Relaxed surfaces of ThTe (Pm-3m)

Miller indices refer to the conventional cell with roughly a = 3.8 Å. A slab's termination, or an adsorbate's site, needn't be the most stable one. Unless it was free, the lattice is the bulk crystal's, which may come from another functional.

A (100) slab with Te beyond the crystal's formula (4 Te and 3 Th atoms), relaxed in r2SCAN+rVV10:
7
Lattice="3.8455 0 0 0 3.8455 0 0 0 27.1565" pbc="T T F"
Te 1.923 1.923 7.923
Th 0 0 9.615
Te 1.923 1.923 11.681
Th 0 0 13.578
Te 1.923 1.923 15.476
Th 0 0 17.541
Te 1.923 1.923 19.233

A (100) slab (8 Te and 8 Th atoms), relaxed in r2SCAN+rVV10:
16
Lattice="5.4384 0 0 0 5.4384 0 0 0 31.002" pbc="T T F"
Te 2.719 0 7.887
Th 0 0 9.737
Th 2.719 2.719 9.737
Te 0 2.719 11.561
Te 2.719 0 11.68
Th 0 0 13.568
Th 2.719 2.719 13.568
Te 2.719 0 15.501
Te 0 2.719 15.501
Th 0 0 17.434
Th 2.719 2.719 17.434
Te 2.719 0 19.322
Te 0 2.719 19.441
Th 0 0 21.265
Th 2.719 2.719 21.265
Te 2.719 0 23.115
